Relaxed point defects in La3Si6N11 (P4bm)

Each is one defect in a periodic cell, named by the atoms that it adds and removes. Nearby atoms may have rearranged, and its site needn't be the most stable one. Unless it was free, the lattice is the bulk crystal's, which may come from another functional.

One interstitial N atom (La12N45Si24, charge -1), loosely relaxed in r2SCAN:
81
Lattice="0 0 9.6999 10.1969 0 0 0 10.1969 0" pbc="T T T"
Si 9.056 4.014 0.09
La 8.365 7.011 0.145
La 3.256 8.368 0.07
Si 3.885 1.186 0.218
N 10.111 5.305 0.206
Si 1.199 6.352 0.182
Si 6.265 9 0.272
N 5.058 10.175 0.368
N 9.958 2.681 0.658
N 7.517 4.247 0.85
N 2.357 0.768 0.889
N 4.344 2.719 0.861
N 2.708 5.855 0.871
N 5.807 7.455 0.897
N 0.806 7.877 0.878
N 7.776 9.413 0.974
N 8.946 1.725 1.138
Si 2.09 0.765 2.601
Si 4.286 2.937 2.575
Si 7.233 4.212 2.558
Si 2.947 5.866 2.581
Si 5.885 7.168 2.597
Si 0.81 8.055 2.591
Si 8.032 9.344 2.678
Si 9.254 1.922 2.786
N 5.894 3.237 3.111
N 3.251 4.248 3.091
N 6.917 5.842 3.055
N 4.28 6.851 3.124
N 9.39 8.336 3.113
N 1.844 9.342 3.124
N 0.722 1.679 3.181
N 8.277 0.66 3.449
N 3.495 1.55 3.359
N 8.596 3.444 3.39
N 1.563 6.644 3.374
N 6.656 8.526 3.427
La 5.085 5.067 4.826
La 1.806 3.176 4.895
La 8.327 6.899 4.918
La 3.248 8.334 4.915
La 10.181 10.116 4.943
Si 3.911 1.157 5.016
Si 8.995 3.893 5.03
Si 1.19 6.259 5.049
La 6.917 1.822 5.075
N 0.01 5.059 5.14
Si 6.284 8.961 5.083
N 5.118 10.181 5.162
N 2.409 0.696 5.693
N 9.418 2.373 5.704
N 4.322 2.691 5.696
N 7.484 4.398 5.695
N 2.731 5.865 5.719
N 0.731 7.773 5.736
N 5.824 7.443 5.76
N 7.809 9.336 5.786
Si 2.176 0.776 7.398
Si 9.425 2.142 7.407
Si 4.306 2.96 7.4
Si 7.253 4.341 7.403
Si 2.997 5.912 7.424
Si 0.818 8.056 7.442
Si 5.91 7.237 7.47
Si 8.073 9.372 7.476
N 0.862 1.81 7.82
N 8.396 0.819 7.907
N 5.929 3.304 7.853
N 3.339 4.302 7.9
N 1.873 9.36 7.904
N 6.942 5.93 7.98
N 4.304 6.912 7.988
N 9.415 8.394 7.99
N 3.561 1.56 8.217
N 8.645 3.557 8.151
N 1.618 6.684 8.216
N 6.67 8.638 8.286
La 0.02 0.069 9.698
La 6.875 1.823 9.669
La 1.875 3.313 9.699
La 5.122 5.095 9.682

One interstitial N atom (La12N45Si24, charge -3), loosely relaxed in r2SCAN:
81
Lattice="0 0 9.6999 10.1969 0 0 0 10.1969 0" pbc="T T T"
La 5.103 5.091 0.013
La 6.971 1.837 0.092
La 1.825 3.217 0.097
La 8.364 6.973 0.094
La 3.224 8.375 0.094
Si 3.907 1.194 0.23
Si 8.998 3.909 0.228
Si 1.192 6.289 0.23
Si 6.29 9.003 0.23
N 5.1 0.001 0.339
N 10.194 5.1 0.339
N 2.375 0.763 0.86
N 9.431 2.378 0.851
N 4.333 2.735 0.878
N 7.458 4.338 0.877
N 2.734 5.861 0.878
N 5.86 7.461 0.877
N 0.768 7.821 0.867
N 7.823 9.432 0.856
N 10.176 0.047 2.169
Si 1.915 0.756 2.549
Si 9.448 1.898 2.539
Si 8.278 9.446 2.548
Si 4.264 2.957 2.604
Si 7.237 4.262 2.603
Si 2.964 5.926 2.602
Si 5.933 7.236 2.602
Si 0.767 8.238 2.565
N 5.878 3.293 3.109
N 3.289 4.313 3.11
N 6.906 5.88 3.108
N 4.314 6.908 3.104
N 8.135 0.873 3.21
N 0.877 2.057 3.207
N 9.333 8.159 3.203
N 2.03 9.322 3.203
N 3.482 1.581 3.356
N 8.609 3.479 3.353
N 1.588 6.706 3.359
N 6.718 8.608 3.355
La 10.192 0.004 4.77
La 5.099 5.098 4.803
Si 3.897 1.186 4.993
La 6.934 1.855 4.96
La 1.849 3.257 4.968
Si 9.007 3.893 4.988
Si 1.186 6.296 5
La 8.341 6.934 4.956
La 3.266 8.346 4.966
Si 6.301 9.008 4.991
N 10.195 5.097 5.145
N 5.1 10.196 5.143
N 2.393 0.747 5.73
N 9.444 2.392 5.729
N 4.352 2.705 5.731
N 7.49 4.357 5.728
N 2.706 5.845 5.732
N 5.843 7.489 5.73
N 0.752 7.803 5.729
N 7.805 9.441 5.729
Si 2.147 0.793 7.424
Si 9.403 2.147 7.422
Si 4.305 2.955 7.435
Si 7.241 4.309 7.433
Si 2.956 5.891 7.436
Si 5.889 7.242 7.434
Si 0.795 8.052 7.424
Si 8.051 9.401 7.422
N 8.349 0.837 7.915
N 0.838 1.847 7.915
N 9.36 8.348 7.917
N 1.849 9.358 7.917
N 5.917 3.289 7.953
N 3.286 4.279 7.958
N 6.909 5.92 7.956
N 4.279 6.909 7.96
N 3.54 1.563 8.238
N 8.632 3.542 8.235
N 1.564 6.658 8.24
N 6.657 8.634 8.238
La 0.005 0.002 9.632

One interstitial N atom (La12N45Si24, charge +2, atomic moments summing to 0.7 μB), loosely relaxed in r2SCAN:
81
Lattice="0 0 9.6999 10.1969 0 0 0 10.1969 0" pbc="T T T"
La 1.841 3.251 0.016
La 8.351 6.939 0.018
La 6.934 1.827 0.097
La 3.246 8.334 0.054
Si 3.896 1.163 0.179
Si 9.012 3.911 0.158
Si 1.182 6.277 0.209
Si 6.265 8.991 0.181
N 10.192 5.091 0.31
N 5.071 10.166 0.285
N 9.452 2.382 0.834
N 7.482 4.351 0.833
N 2.357 0.762 0.861
N 4.38 2.687 0.851
N 2.714 5.822 0.876
N 5.865 7.452 0.863
N 0.728 7.809 0.875
N 7.788 9.476 0.853
Si 9.403 2.248 2.539
Si 7.349 4.302 2.539
Si 2.107 0.747 2.566
Si 4.324 2.857 2.553
Si 2.981 5.886 2.58
Si 5.849 7.203 2.568
Si 0.791 8.077 2.579
Si 7.958 9.419 2.555
N 8.007 1.074 2.972
N 6.175 2.907 2.972
N 6.619 1.52 3.106
N 0.712 1.685 3.1
N 3.488 4.274 3.087
N 6.787 5.808 3.1
N 4.248 6.94 3.11
N 9.377 8.584 3.087
N 1.845 9.344 3.11
N 8.761 3.66 3.314
N 3.495 1.534 3.361
N 1.528 6.624 3.368
N 6.635 8.591 3.362
La 1.835 3.256 4.897
La 5.096 5.112 4.903
La 8.354 6.932 4.899
La 3.231 8.322 4.919
La 0.009 10.192 4.902
Si 3.882 1.154 5.032
Si 8.991 3.891 5.045
Si 6.255 8.977 5.033
Si 1.169 6.265 5.059
N 10.183 5.082 5.234
N 5.045 10.141 5.255
N 2.336 0.777 5.703
La 6.822 1.718 5.732
N 9.436 2.363 5.707
N 4.338 2.684 5.708
N 7.463 4.334 5.706
N 2.711 5.828 5.712
N 5.879 7.432 5.705
N 0.734 7.807 5.712
N 7.785 9.434 5.71
Si 2.131 0.784 7.419
Si 9.422 2.146 7.424
Si 4.275 2.953 7.423
Si 7.247 4.321 7.424
Si 2.952 5.894 7.425
Si 5.885 7.227 7.421
Si 0.798 8.047 7.425
Si 8.055 9.371 7.425
N 8.319 0.836 7.871
N 0.807 1.787 7.948
N 5.936 3.218 7.87
N 3.299 4.282 7.938
N 6.888 5.902 7.949
N 4.274 6.911 7.929
N 9.384 8.395 7.939
N 1.815 9.37 7.93
N 3.516 1.563 8.211
N 8.636 3.535 8.191
N 1.563 6.659 8.228
N 6.664 8.612 8.212
La 5.095 5.11 9.679
La 0.008 10.191 9.682

One interstitial N atom (La12N45Si24, charge -2, atomic moments summing to 0.7 μB), loosely relaxed in r2SCAN:
81
Lattice="0 0 9.6999 10.1969 0 0 0 10.1969 0" pbc="T T T"
La 5.099 5.094 0.002
La 6.97 1.846 0.061
La 1.825 3.222 0.107
La 8.359 6.965 0.088
La 3.239 8.375 0.103
Si 3.929 1.195 0.198
Si 8.986 3.93 0.199
Si 1.193 6.291 0.223
Si 6.296 9.005 0.219
N 5.124 0.01 0.319
N 10.186 5.113 0.329
N 2.417 0.733 0.833
N 9.399 2.403 0.832
N 4.338 2.732 0.87
N 7.45 4.357 0.866
N 2.723 5.843 0.886
N 5.848 7.473 0.884
N 0.775 7.821 0.896
N 7.825 9.425 0.889
N 0.166 0.375 2.248
Si 1.98 0.72 2.523
Si 9.405 1.962 2.524
Si 4.268 2.94 2.596
Si 7.233 4.274 2.59
Si 2.959 5.88 2.603
Si 5.902 7.211 2.597
Si 0.828 8.084 2.612
Si 8.06 9.408 2.608
N 5.876 3.306 3.103
N 3.272 4.275 3.115
N 6.926 5.898 3.102
N 4.299 6.869 3.114
N 9.362 8.312 3.14
N 8.116 0.861 3.169
N 0.896 2.107 3.159
N 2.043 9.257 3.167
N 3.504 1.544 3.349
N 8.603 3.488 3.353
N 1.563 6.633 3.382
N 6.663 8.592 3.386
La 0.001 0.018 4.734
La 5.095 5.084 4.82
La 6.921 1.854 4.946
La 8.351 6.935 4.931
Si 3.893 1.176 5.003
La 1.853 3.258 4.982
Si 8.998 3.891 5.001
Si 1.183 6.273 5.05
La 3.262 8.333 4.975
Si 6.287 9 5.048
N 10.185 5.088 5.175
N 5.092 10.185 5.179
N 2.378 0.746 5.718
N 9.43 2.379 5.718
N 4.337 2.707 5.717
N 7.477 4.361 5.714
N 2.71 5.838 5.746
N 5.856 7.469 5.74
N 0.747 7.802 5.725
N 7.818 9.423 5.724
Si 2.143 0.795 7.418
Si 9.398 2.142 7.417
Si 4.299 2.96 7.425
Si 7.236 4.31 7.422
Si 5.898 7.23 7.446
Si 0.799 8.058 7.426
Si 8.067 9.394 7.424
Si 2.963 5.892 7.451
N 8.364 0.824 7.924
N 0.83 1.84 7.918
N 5.911 3.292 7.938
N 9.375 8.357 7.939
N 1.843 9.367 7.925
N 3.279 4.276 7.965
N 6.918 5.915 7.963
N 4.285 6.909 7.967
N 3.543 1.565 8.217
N 8.627 3.545 8.213
N 1.57 6.669 8.243
N 6.675 8.624 8.239
La 0.016 0.033 9.646

One interstitial La atom (La13N44Si24, charge +3), loosely relaxed in r2SCAN:
81
Lattice="0 0 9.6999 10.1969 0 0 0 10.1969 0" pbc="T T T"
La 6.968 1.887 0.007
Si 3.895 1.244 0.139
La 1.8 3.284 0.067
La 8.358 6.923 0.066
Si 6.322 9.016 0.14
Si 9.001 3.926 0.207
Si 1.187 6.308 0.237
N 5.131 0.054 0.325
N 10.193 5.119 0.367
N 4.302 2.755 0.849
N 7.833 9.424 0.848
N 2.436 0.711 0.903
N 9.422 2.381 0.858
N 7.455 4.347 0.858
N 2.752 5.915 0.856
N 5.789 7.557 0.902
N 0.796 7.875 0.855
Si 2.016 0.884 2.58
Si 9.337 2.142 2.566
Si 4.277 3.031 2.559
Si 7.217 4.259 2.566
Si 2.985 5.975 2.581
Si 5.958 7.137 2.579
Si 0.856 8.106 2.58
Si 8.108 9.399 2.557
La 4.466 9.586 2.561
N 8.337 0.816 3.084
N 0.749 1.86 3.101
N 5.891 3.259 3.084
N 3.303 4.355 3.095
N 6.935 5.869 3.1
N 4.305 7.031 3.135
N 9.432 8.426 3.092
N 1.909 9.427 3.137
N 3.487 1.608 3.353
N 8.585 3.509 3.375
N 1.581 6.702 3.35
N 6.686 8.607 3.351
La 10.181 0.014 4.847
La 5.087 5.107 4.846
La 6.961 1.88 4.936
La 1.81 3.306 4.929
La 8.381 6.934 4.925
Si 8.991 3.917 5.032
Si 1.165 6.287 4.985
Si 6.311 8.991 5.048
N 5.044 10.163 4.958
Si 3.872 1.233 5.05
N 10.176 5.103 5.101
La 3.202 8.319 5.451
N 2.369 0.776 5.714
N 9.447 2.398 5.718
N 4.366 2.719 5.712
N 7.47 4.372 5.718
N 2.658 5.806 5.71
N 5.852 7.49 5.715
N 0.685 7.782 5.709
N 7.795 9.488 5.711
Si 2.1 0.819 7.41
Si 9.394 2.159 7.427
Si 4.303 2.955 7.418
Si 7.235 4.319 7.427
Si 2.895 5.821 7.412
Si 5.896 7.221 7.41
Si 0.7 8.016 7.411
Si 8.031 9.425 7.418
N 4.229 6.908 7.81
N 1.788 9.349 7.811
N 8.378 0.83 7.935
N 5.905 3.303 7.935
N 3.254 4.244 7.949
N 9.32 8.377 7.948
N 0.805 1.814 7.963
N 6.892 5.927 7.964
N 3.537 1.529 8.179
N 8.632 3.556 8.222
N 1.533 6.654 8.22
N 6.605 8.658 8.18
La 3.196 8.314 9.484
La 10.166 0.002 9.67
La 5.076 5.093 9.669

One interstitial La atom (La13N44Si24, charge +2, atomic moments summing to 0.6 μB), loosely relaxed in r2SCAN:
81
Lattice="0 0 9.6999 10.1969 0 0 0 10.1969 0" pbc="T T T"
La 6.964 1.885 0.021
Si 3.891 1.242 0.134
La 1.808 3.285 0.084
La 8.361 6.93 0.085
Si 6.319 9.012 0.134
Si 9.005 3.93 0.199
Si 1.197 6.318 0.228
N 5.141 0.065 0.269
N 0.001 5.123 0.352
N 2.432 0.725 0.91
N 9.427 2.388 0.855
N 4.314 2.746 0.855
N 7.463 4.351 0.855
N 2.752 5.905 0.856
N 5.802 7.553 0.91
N 0.786 7.874 0.855
N 7.822 9.436 0.855
La 4.479 9.599 2.525
Si 2.027 0.889 2.594
Si 9.351 2.15 2.563
Si 4.276 3.031 2.563
Si 7.226 4.275 2.562
Si 2.997 5.982 2.578
Si 5.965 7.148 2.595
Si 0.862 8.119 2.578
Si 8.107 9.399 2.563
N 8.362 0.816 3.079
N 0.763 1.891 3.093
N 5.891 3.288 3.079
N 3.293 4.35 3.089
N 6.967 5.885 3.093
N 9.427 8.416 3.088
N 4.334 6.979 3.173
N 1.859 9.456 3.174
N 3.492 1.619 3.372
N 8.583 3.507 3.372
N 1.594 6.715 3.353
N 6.696 8.612 3.373
La 10.182 0.015 4.848
La 5.091 5.106 4.847
La 6.941 1.863 4.891
La 1.822 3.306 4.922
La 8.382 6.945 4.919
Si 8.984 3.91 5.034
Si 1.161 6.282 4.981
Si 3.869 1.223 5.067
N 10.171 5.097 5.094
Si 6.299 8.991 5.067
N 5.016 10.137 5.056
La 3.203 8.32 5.403
N 2.346 0.806 5.712
N 9.431 2.388 5.719
N 4.37 2.717 5.718
N 7.462 4.355 5.719
N 2.652 5.796 5.705
N 5.883 7.467 5.712
N 0.676 7.774 5.705
N 7.793 9.492 5.718
Si 2.078 0.833 7.406
Si 9.384 2.153 7.429
Si 4.295 2.955 7.422
Si 7.228 4.308 7.429
Si 2.895 5.817 7.405
Si 5.91 7.199 7.406
Si 0.696 8.016 7.405
Si 8.031 9.417 7.422
N 4.255 6.86 7.788
N 1.741 9.375 7.789
N 8.377 0.82 7.946
N 5.895 3.303 7.946
N 0.794 1.836 7.971
N 3.24 4.238 7.951
N 6.913 5.915 7.973
N 9.314 8.363 7.951
N 3.515 1.538 8.181
N 8.624 3.549 8.221
N 1.531 6.652 8.206
N 6.614 8.636 8.181
La 3.213 8.328 9.444
La 5.07 5.097 9.666
La 10.171 10.191 9.666

One interstitial Si atom (La12N44Si25, charge +4), loosely relaxed in r2SCAN:
81
Lattice="0 0 9.6999 10.1969 0 0 0 10.1969 0" pbc="T T T"
La 1.841 3.28 0.017
La 3.238 8.316 0.048
Si 9.008 3.911 0.243
Si 1.194 6.273 0.253
Si 6.399 8.961 0.272
Si 3.931 1.251 0.375
N 0.02 5.069 0.433
N 9.346 2.32 0.83
N 5.868 7.439 0.821
N 8.003 9.231 0.809
N 2.38 0.747 0.882
N 4.286 2.828 0.893
N 7.438 4.327 0.858
N 2.756 5.867 0.866
N 0.767 7.83 0.888
N 5.34 0.126 1.051
Si 9.197 2.069 2.526
Si 5.894 7.14 2.522
Si 8.213 9.248 2.502
Si 2.013 0.773 2.577
Si 4.216 3.06 2.602
Si 7.173 4.271 2.585
Si 2.97 5.921 2.581
Si 0.851 8.076 2.602
Si 6.037 0.222 2.743
N 7.811 0.763 2.886
N 0.531 1.548 3.086
N 6.921 5.904 3.137
N 4.305 6.921 3.078
N 1.886 9.361 3.126
N 5.848 3.235 3.15
N 3.234 4.34 3.173
N 9.466 8.436 3.228
N 6.629 8.696 3.184
N 3.337 1.689 3.333
N 8.536 3.443 3.361
N 1.608 6.696 3.372
N 5.259 0.175 4.386
Si 3.904 1.237 4.896
La 5.08 5.127 4.852
La 3.235 8.303 4.896
La 1.835 3.279 5.016
Si 9.039 3.908 4.96
Si 1.211 6.273 5.008
Si 6.341 9.041 4.954
La 0.059 10.158 4.974
N 0.009 5.102 5.062
La 8.422 6.883 5.19
La 6.944 1.985 5.276
N 2.579 0.591 5.746
N 9.509 2.421 5.697
N 4.409 2.632 5.739
N 7.559 4.426 5.697
N 2.702 5.793 5.722
N 5.747 7.659 5.703
N 0.761 7.774 5.727
N 7.758 9.553 5.707
Si 9.518 2.206 7.406
Si 4.362 2.919 7.443
Si 7.311 4.409 7.399
Si 2.938 5.854 7.429
Si 5.826 7.347 7.419
Si 0.793 8.017 7.433
Si 8.042 9.472 7.421
Si 2.279 0.719 7.455
N 5.997 3.332 7.841
N 6.938 6.047 7.818
N 9.335 8.384 7.847
N 8.449 0.886 7.872
N 0.955 1.815 7.858
N 3.312 4.222 7.924
N 4.25 6.905 7.925
N 1.814 9.336 7.963
N 8.703 3.609 8.212
N 1.535 6.618 8.249
N 6.541 8.822 8.235
N 3.745 1.423 8.31
La 6.991 1.912 9.565
La 5.106 5.12 9.643
La 0.05 10.194 9.634
La 8.412 6.87 9.667

One interstitial Si atom (La12N44Si25, charge +3, atomic moments summing to 0.5 μB), loosely relaxed in r2SCAN:
81
Lattice="0 0 9.6999 10.1969 0 0 0 10.1969 0" pbc="T T T"
La 7.003 1.889 0.013
La 1.836 3.284 0.064
La 8.396 6.923 0.063
Si 9.035 3.924 0.21
Si 1.198 6.284 0.211
Si 3.89 1.212 0.275
Si 6.324 8.976 0.275
N 0.019 5.104 0.366
N 2.341 0.777 0.842
N 4.361 2.755 0.845
N 5.889 7.427 0.843
N 7.866 9.447 0.845
N 9.479 2.384 0.86
N 7.495 4.368 0.859
N 2.742 5.849 0.86
N 0.765 7.829 0.859
N 5.075 10.161 0.929
Si 2.096 0.793 2.545
Si 4.33 3.047 2.542
Si 5.905 7.182 2.545
Si 8.158 9.416 2.543
Si 9.477 2.164 2.576
Si 7.275 4.367 2.576
Si 2.966 5.869 2.577
Si 0.783 8.052 2.577
Si 5.3 0.19 2.811
N 8.504 0.806 3.091
N 0.901 1.881 3.14
N 5.917 3.394 3.089
N 3.247 4.246 3.133
N 6.993 5.987 3.14
N 4.304 6.885 3.087
N 9.357 8.334 3.133
N 1.8 9.389 3.088
N 3.727 1.412 3.198
N 6.524 8.813 3.199
N 8.643 3.533 3.361
N 1.59 6.676 3.364
N 5.07 10.156 4.663
La 0.018 0.003 4.845
La 5.113 5.106 4.844
La 7.019 1.909 4.854
La 3.197 8.283 4.931
Si 3.903 1.197 5.011
Si 9.03 3.92 5.022
Si 1.194 6.28 5.017
Si 6.308 8.989 5.011
La 1.816 3.307 5.117
La 8.415 6.902 5.118
N 0.014 5.1 5.176
N 2.454 0.697 5.713
N 9.481 2.403 5.704
N 4.43 2.64 5.713
N 7.512 4.37 5.704
N 2.708 5.824 5.706
N 5.808 7.541 5.714
N 0.738 7.794 5.706
N 7.75 9.516 5.713
Si 2.194 0.753 7.434
Si 9.453 2.166 7.416
Si 4.367 2.911 7.434
Si 7.277 4.342 7.416
Si 2.946 5.85 7.416
Si 5.863 7.28 7.435
Si 0.764 8.033 7.416
Si 8.021 9.454 7.434
N 8.423 0.851 7.932
N 0.897 1.833 7.887
N 5.961 3.314 7.933
N 3.282 4.208 7.883
N 6.945 5.984 7.888
N 4.264 6.881 7.922
N 9.32 8.37 7.881
N 1.798 9.349 7.922
N 3.684 1.426 8.243
N 8.67 3.559 8.221
N 1.553 6.64 8.218
N 6.536 8.77 8.243
La 0.01 0.005 9.642
La 5.114 5.098 9.643
La 3.224 8.307 9.694

N in place of one La atom (La11N45Si24, charge -2), loosely relaxed in r2SCAN:
80
Lattice="0 0 9.6999 10.1969 0 0 0 10.1969 0" pbc="T T T"
Si 4.275 1.334 0.102
La 1.839 3.188 0.13
La 5.107 5.127 0.091
La 8.37 6.886 0.106
Si 8.955 3.829 0.201
Si 1.187 6.261 0.22
La 3.222 8.49 0.157
Si 6.345 9.038 0.23
N 0.008 5.055 0.308
N 5.046 10.068 0.431
N 2.47 0.809 0.842
N 9.57 2.398 0.889
N 4.22 2.863 0.941
N 7.529 4.487 0.891
N 2.726 5.864 0.915
N 5.882 7.452 0.886
N 0.711 7.788 0.902
N 7.91 9.269 0.917
Si 2.179 0.803 2.527
Si 9.426 2.119 2.558
Si 4.286 3.005 2.628
Si 7.242 4.312 2.562
Si 2.963 5.908 2.615
Si 5.918 7.235 2.591
Si 0.801 8.057 2.596
Si 8.101 9.357 2.601
N 8.455 0.771 3.109
N 0.845 1.803 3.119
N 5.898 3.345 3.132
N 4.301 6.913 3.122
N 1.846 9.378 3.072
N 3.27 4.313 3.185
N 6.922 5.916 3.158
N 9.411 8.36 3.188
N 3.546 1.583 3.399
N 8.616 3.501 3.373
N 1.58 6.676 3.411
N 6.678 8.626 3.397
La 6.978 1.805 4.774
La 0.007 -0.001 4.874
La 1.819 3.228 4.903
La 5.1 5.122 4.864
La 8.359 6.966 4.944
La 3.247 8.347 4.919
Si 8.995 3.892 5.047
Si 3.915 1.185 5.061
Si 1.19 6.283 5.08
Si 6.282 8.992 5.069
N 10.169 5.107 5.173
N 5.104 10.195 5.181
N 2.393 0.749 5.741
N 9.467 2.374 5.686
N 4.362 2.736 5.708
N 7.441 4.251 5.745
N 0.783 7.82 5.74
N 7.818 9.399 5.71
N 2.72 5.862 5.755
N 5.844 7.47 5.75
Si 9.431 2.126 7.408
Si 4.179 2.937 7.386
Si 8.095 9.352 7.421
Si 2.119 0.806 7.462
Si 7.314 4.271 7.457
Si 2.987 5.946 7.466
Si 5.864 7.243 7.468
Si 0.783 8.037 7.461
N 8.603 0.708 7.832
N 0.873 1.924 7.908
N 3.409 4.342 7.948
N 6.769 5.806 7.942
N 9.341 8.235 7.916
N 4.253 7.004 7.986
N 1.73 9.407 7.965
N 5.876 3.019 8.06
N 3.543 1.554 8.192
N 8.682 3.54 8.181
N 1.569 6.653 8.241
N 6.69 8.609 8.236
N 6.009 2.249 9.081
La 10.094 0.051 9.69

N in place of one La atom (La11N45Si24, charge -4), loosely relaxed in r2SCAN:
80
Lattice="0 0 9.6999 10.1969 0 0 0 10.1969 0" pbc="T T T"
La 8.283 6.781 0.019
La 1.859 3.199 0.106
N 7.479 4.292 0.121
Si 4.008 1.189 0.23
Si 1.158 6.223 0.219
La 3.28 8.314 0.184
N 0.015 4.984 0.274
Si 6.333 9.046 0.251
N 5.024 10.082 0.427
N 2.398 0.738 0.849
N 9.523 2.352 0.82
N 4.261 2.748 0.939
N 2.691 5.799 0.906
N 5.854 7.478 0.909
N 0.698 7.745 0.902
N 7.904 9.293 0.902
N 7.187 5.01 1.299
Si 2.099 0.78 2.54
Si 9.354 2.103 2.509
Si 4.269 2.964 2.635
Si 2.957 5.87 2.602
Si 5.884 7.197 2.628
Si 0.752 8.019 2.596
Si 8.074 9.336 2.597
Si 7.109 4.361 2.834
N 8.406 0.759 3.115
N 0.788 1.8 3.065
N 4.24 6.929 3.088
N 1.782 9.359 3.066
N 3.254 4.28 3.174
N 9.37 8.32 3.197
N 5.84 3.267 3.274
N 8.582 3.493 3.335
N 3.47 1.548 3.374
N 1.571 6.658 3.398
N 6.641 8.625 3.372
N 6.778 5.936 3.501
La 10.161 10.151 4.836
La 1.815 3.196 4.928
La 3.24 8.32 4.903
Si 3.872 1.157 5.027
La 6.972 1.823 4.966
Si 9.041 3.869 4.983
La 5.048 5.066 5.039
Si 6.258 9.012 5.02
N 5.121 0.051 5.118
N 0.006 5.081 5.128
Si 1.186 6.275 5.06
La 8.28 6.888 5.153
N 9.547 2.333 5.586
N 2.389 0.632 5.728
N 4.193 2.688 5.702
N 7.531 4.277 5.658
N 5.675 7.578 5.737
N 0.781 7.8 5.749
N 7.781 9.38 5.712
N 2.701 5.857 5.763
Si 9.494 2.091 7.304
Si 4.26 2.959 7.401
Si 7.296 4.299 7.401
Si 5.864 7.281 7.425
Si 8.072 9.375 7.415
Si 2.183 0.752 7.453
Si 2.943 5.868 7.481
Si 0.805 8.043 7.464
N 7.022 6.017 7.648
N 5.834 3.47 7.663
N 8.574 0.743 7.766
N 0.904 1.836 7.875
N 8.817 3.536 7.944
N 3.187 4.231 7.939
N 9.369 8.314 7.904
N 4.295 6.845 7.995
N 1.822 9.352 7.993
N 3.601 1.53 8.229
N 6.651 8.664 8.236
N 1.557 6.643 8.251
La 10.09 0.016 9.645
La 5.196 4.949 9.631
Si 9.043 3.74 9.65

N in place of one La atom (La11N45Si24, charge -6), loosely relaxed in r2SCAN:
80
Lattice="0 0 9.6999 10.1969 0 0 0 10.1969 0" pbc="T T T"
La 1.899 3.093 0.167
Si 8.925 3.826 0.211
Si 1.148 6.245 0.23
La 8.193 6.996 0.166
La 3.318 8.414 0.18
N 10.158 5.056 0.322
N 4.861 9.958 0.656
N 1.972 0.756 0.909
N 9.526 2.389 0.93
N 4.273 2.749 0.922
N 7.488 4.427 0.93
N 2.694 5.825 0.92
N 5.856 7.069 0.91
N 0.727 7.791 0.92
N 7.848 9.368 0.923
Si 2.01 0.788 2.57
Si 9.36 2.094 2.598
Si 4.271 2.938 2.604
Si 7.194 4.262 2.598
Si 2.965 5.875 2.609
Si 5.887 7.107 2.57
Si 0.777 8.063 2.609
Si 8.037 9.369 2.605
N 8.366 0.771 3.199
N 5.869 3.268 3.199
N 3.255 4.266 3.159
N 4.27 6.883 3.191
N 9.366 8.354 3.16
N 1.786 9.368 3.191
N 0.741 1.799 3.27
N 6.899 5.839 3.271
N 3.446 1.552 3.368
N 8.582 3.483 3.385
N 1.583 6.681 3.401
N 6.651 8.544 3.368
La 10.163 0.004 4.943
La 5.101 5.064 4.944
La 3.241 8.339 4.934
Si 3.886 1.169 5.008
La 6.967 1.867 5.017
La 1.839 3.219 5.001
Si 9.037 3.939 4.998
La 8.319 6.936 5.003
Si 6.268 8.985 5.008
N 5.125 0.026 5.091
N 0.024 5.123 5.108
Si 1.207 6.305 5.059
N 9.519 2.462 5.693
N 4.29 2.698 5.666
N 7.559 4.418 5.693
N 7.797 9.387 5.666
N 2.419 0.703 5.768
N 2.721 5.883 5.751
N 5.802 7.517 5.769
N 0.786 7.82 5.751
Si 9.498 2.195 7.403
Si 4.268 3.027 7.367
Si 7.293 4.397 7.403
Si 8.126 9.365 7.367
Si 2.218 0.817 7.505
Si 2.954 5.897 7.477
Si 5.916 7.315 7.505
Si 0.8 8.051 7.476
N 8.794 0.683 7.619
N 5.783 3.691 7.622
N 0.951 1.96 7.886
N 3.155 4.252 7.903
N 7.058 6.048 7.886
N 9.35 8.251 7.903
N 4.303 6.891 7.963
N 1.794 9.401 7.963
N 3.681 1.572 8.219
N 8.66 3.56 8.17
N 1.556 6.654 8.244
N 6.672 8.778 8.219
N 6.418 1.318 9.16
La 10.112 0.046 9.673
Si 4.806 1.376 9.669
La 5.145 5.013 9.672
Si 6.476 9.903 9.669
